Relaxed surfaces of CaZr2O4 (Cmcm)

Miller indices refer to the conventional cell with roughly a = 3.3 Å, b = 10.3 Å, c = 10.5 Å. A slab's termination, or an adsorbate's site, needn't be the most stable one. Unless it was free, the lattice is the bulk crystal's, which may come from another functional.

A (130) slab (10 Ca, 40 O and 20 Zr atoms), relaxed in r2SCAN:
70
Lattice="7.0983 0 0 0 10.5486 0 0 0 26.2171" pbc="T T F"
Ca 1.461 7.911 7.657
O 3.87 7.911 7.652
O 6.789 6.39 8.175
O 6.789 9.433 8.175
O 2.495 0.14 8.26
O 2.495 5.134 8.26
Zr 4.442 6.02 8.297
Zr 4.442 9.803 8.297
Zr 0.462 0.758 8.565
Zr 0.462 4.516 8.565
Ca 3.52 2.637 8.826
O 5.321 1.116 8.959
O 5.321 4.158 8.959
O 1.204 2.637 9.273
O 1.829 7.911 9.939
Ca 6.563 7.911 9.954
Zr 2.458 5.936 10.393
O 4.691 6.477 10.381
O 4.691 9.346 10.381
Zr 2.458 9.887 10.393
O 0.414 0.21 10.738
O 0.414 5.064 10.738
Zr 5.387 0.787 11.06
Zr 5.387 4.487 11.06
O 3.249 1.174 11.243
O 3.249 4.101 11.243
Ca 1.357 2.637 11.534
O 6.114 2.637 11.713
Ca 4.353 7.911 12.23
O 6.788 7.911 12.273
O 2.485 6.435 12.662
O 2.485 9.388 12.662
Zr 0.312 5.968 12.794
Zr 0.312 9.855 12.794
O 5.347 0 13.109
O 5.347 5.274 13.109
Zr 3.283 0.694 13.423
Zr 3.283 4.58 13.423
O 1.111 1.161 13.555
O 1.111 4.114 13.555
O 3.906 2.637 13.945
Ca 6.341 2.637 13.987
O 4.58 7.911 14.504
Ca 2.238 7.911 14.683
O 0.347 6.448 14.974
O 0.347 9.375 14.974
Zr 5.307 6.061 15.157
Zr 5.307 9.762 15.157
O 3.182 5.484 15.479
O 3.182 10.338 15.479
Zr 1.137 0.661 15.824
O 6.003 1.202 15.836
O 6.003 4.072 15.836
Zr 1.137 4.613 15.824
O 1.767 2.637 16.278
Ca 4.13 2.637 16.263
O 2.391 7.911 16.944
O 5.373 6.39 17.258
O 5.373 9.433 17.258
Ca 0.076 7.911 17.391
Zr 3.134 6.032 17.652
Zr 3.134 9.79 17.652
Zr 6.252 0.746 17.92
Zr 6.252 4.528 17.92
O 3.905 1.116 18.042
O 3.905 4.158 18.042
O 1.101 5.415 17.957
O 1.101 10.408 17.957
Ca 2.134 2.637 18.561
O 6.823 2.637 18.565

A (023) slab (16 Ca, 64 O and 32 Zr atoms), relaxed in r2SCAN:
112
Lattice="3.2357 0 0 0 37.5623 0 0 0 26.6568" pbc="T T F"
O 0 34.32 7.889
O 0 18.428 8.021
O 1.618 37.171 7.993
O 0 2.448 8.249
O 1.618 21.253 8.301
O 0 5.85 8.394
O 1.618 24.676 8.447
Ca 1.618 3.911 8.733
Zr 1.618 35.231 8.712
Zr 0 16.492 8.759
Ca 0 22.688 8.793
Zr 0 0.639 8.942
Zr 1.618 7.157 8.887
Zr 0 25.973 8.943
Zr 1.618 19.424 8.975
O 1.618 30.507 9.05
O 0 11.627 9.071
Ca 1.618 13.341 9.133
Ca 0 32.196 9.054
Zr 1.618 10.108 9.312
Zr 0 28.965 9.361
O 0 8.494 9.484
O 1.618 27.31 9.497
O 0 14.821 10.018
O 1.618 33.558 10.05
O 0 36.164 9.995
O 1.618 17.499 10.121
O 1.618 1.156 10.415
O 0 20.002 10.452
O 0 3.952 10.807
O 1.618 6.648 10.908
O 1.618 22.766 10.86
O 0 25.459 10.941
O 1.618 9.808 11.447
O 0 28.594 11.502
Zr 0 11.352 11.572
Zr 1.618 30.133 11.601
Zr 0 1.917 11.708
Ca 0 8.13 11.83
Zr 1.618 20.723 11.757
O 1.618 12.87 11.895
Ca 0 17.623 11.867
Ca 1.618 26.935 11.874
Ca 1.618 36.375 11.882
Zr 1.618 4.902 11.975
Zr 0 14.317 12.012
Zr 0 23.708 12.023
O 0 31.646 11.994
Zr 1.618 33.085 12.026
O 1.618 15.796 12.486
O 0 34.574 12.47
O 0 0.229 12.822
O 1.618 2.964 12.859
O 1.618 19.055 12.892
O 0 21.779 12.914
O 0 5.573 13.316
O 1.618 24.425 13.341
O 1.618 8.22 13.743
O 0 10.944 13.765
O 0 27.034 13.798
O 1.618 29.769 13.835
O 0 14.202 14.171
O 1.618 32.987 14.187
Zr 1.618 6.29 14.634
Zr 1.618 15.681 14.645
Zr 0 34.476 14.63
Zr 0 25.097 14.682
O 1.618 35.915 14.663
Ca 0 3.064 14.783
Ca 1.618 12.376 14.79
O 0 17.128 14.762
Ca 1.618 21.868 14.826
Ca 0 31.186 14.775
Zr 0 9.275 14.9
Zr 1.618 28.081 14.949
Zr 1.618 18.646 15.085
Zr 0 37.427 15.055
O 1.618 1.404 15.155
O 0 20.191 15.21
O 1.618 4.54 15.715
O 0 23.35 15.749
O 0 7.233 15.797
O 1.618 26.047 15.85
O 1.618 9.996 16.205
O 0 28.842 16.242
O 0 12.499 16.536
O 1.618 15.177 16.639
O 0 34.003 16.607
O 1.618 31.397 16.662
O 0 2.688 17.159
O 1.618 21.504 17.173
Zr 1.618 1.033 17.296
Zr 0 19.891 17.345
Ca 0 16.657 17.524
O 1.618 18.371 17.586
Ca 1.618 35.365 17.603
O 0 37.054 17.607
Zr 1.618 4.026 17.714
Zr 0 10.574 17.682
Zr 1.618 29.359 17.715
Zr 0 22.841 17.77
Ca 1.618 7.31 17.864
Zr 1.618 13.507 17.898
Ca 0 26.088 17.924
Zr 0 32.33 17.945
O 0 5.322 18.21
O 1.618 24.148 18.263
O 0 8.746 18.355
O 1.618 27.551 18.408
O 1.618 11.571 18.636
O 0 30.39 18.664
O 1.618 33.241 18.768

A (001) slab (4 Ca, 16 O and 8 Zr atoms), relaxed in r2SCAN:
28
Lattice="3.2357 0 0 0 10.3593 0 0 0 25.5686" pbc="T T F"
O 1.618 0.192 7.746
Ca 0 9.072 7.675
O 0 2.677 9.042
O 1.618 8.01 9.148
Zr 1.618 1.362 9.302
Zr 0 6.467 9.483
O 1.618 5.135 9.895
O 0 0.099 10.256
Zr 0 3.919 10.752
Zr 1.618 9.104 10.942
O 1.618 2.461 11.305
O 0 7.624 11.373
Ca 0 1.305 12.716
O 0 4.732 12.729
O 1.618 9.911 12.84
Ca 1.618 6.485 12.852
O 1.618 2.444 14.195
O 0 7.64 14.263
Zr 0 3.924 14.626
Zr 1.618 9.099 14.816
O 1.618 5.279 15.312
O 0 10.314 15.674
Zr 1.618 1.287 16.086
Zr 0 6.542 16.267
O 0 2.83 16.42
O 1.618 7.856 16.527
O 0 5.372 17.822
Ca 1.618 3.892 17.893

A (131) slab (10 Ca, 40 O and 20 Zr atoms), relaxed in r2SCAN with the first 24 atoms held:
70
Lattice="7.0983 0 0 2.2124 10.8096 0 0 0 26.0927" pbc="T T F"
O 6.905 8.208 10.954
Zr 4.717 8.646 11.223
O 2.673 9.262 11.67
Zr 7.728 9.879 12.118
O 5.54 10.317 12.387
O 1.892 6.365 12.543
O 4.692 4.859 12.623
Ca 6.645 6.36 12.563
Zr 2.505 4.348 12.68
O 7.559 3.6 12.822
O 3.328 2.341 13.022
Zr 5.516 2.851 12.965
Ca 1.375 0.839 13.082
O 6.128 0.835 13.102
O 4.692 7.693 13.258
Zr 2.505 8.13 13.527
O 7.559 8.747 13.975
Zr 5.516 9.363 14.422
O 3.328 9.801 14.691
O 6.778 5.849 14.847
O 2.48 4.343 14.928
Ca 4.433 5.845 14.867
Zr 7.39 3.833 14.984
O 5.347 3.084 15.127
Zr 2.575 0.771 7.547
O 0.64 0.523 7.876
Ca 3.737 7.251 7.993
O 6.134 7.411 8.047
O 4.673 4.808 8.069
Ca 5.872 1.795 8.205
O 1.82 5.831 8.161
Zr 2.703 3.975 8.255
Zr 6.704 5.434 8.293
O 7.512 3.475 8.545
O 3.574 2.013 8.689
O 1.894 8.672 8.837
Zr 6.854 9.159 8.822
O 4.949 9.998 9.424
Zr 2.788 10.339 9.728
O 7.741 10.798 10.086
Zr 4.679 4.858 10.335
Ca 1.692 6.894 10.301
O 4.067 6.883 10.273
O 6.895 5.398 10.41
O 2.63 3.997 10.492
O 5.5 2.891 10.738
Zr 7.645 3.282 10.662
O 1.185 1.329 10.819
Ca 3.602 1.315 10.795
O 1.079 1.765 15.241
Ca 6.291 0.272 15.324
Zr 3.281 2.344 15.314
O 3.917 0.308 15.369
O 2.48 7.2 15.567
Zr 7.349 7.647 15.897
O 5.249 8.175 16.247
O 8.304 9.277 16.825
Zr 3.299 8.769 16.854
O 4.473 5.095 16.959
O 7.531 3.682 17.125
Zr 1.267 1.725 17.351
Zr 5.274 3.125 17.382
Ca 2.084 5.475 17.375
O 6.161 1.281 17.471
O 3.312 2.294 17.573
O 4.021 10.548 17.624
Ca 6.421 10.711 17.601
O 7.156 6.635 17.77
Zr 5.287 6.243 18.303
O 3.556 7.346 18.296
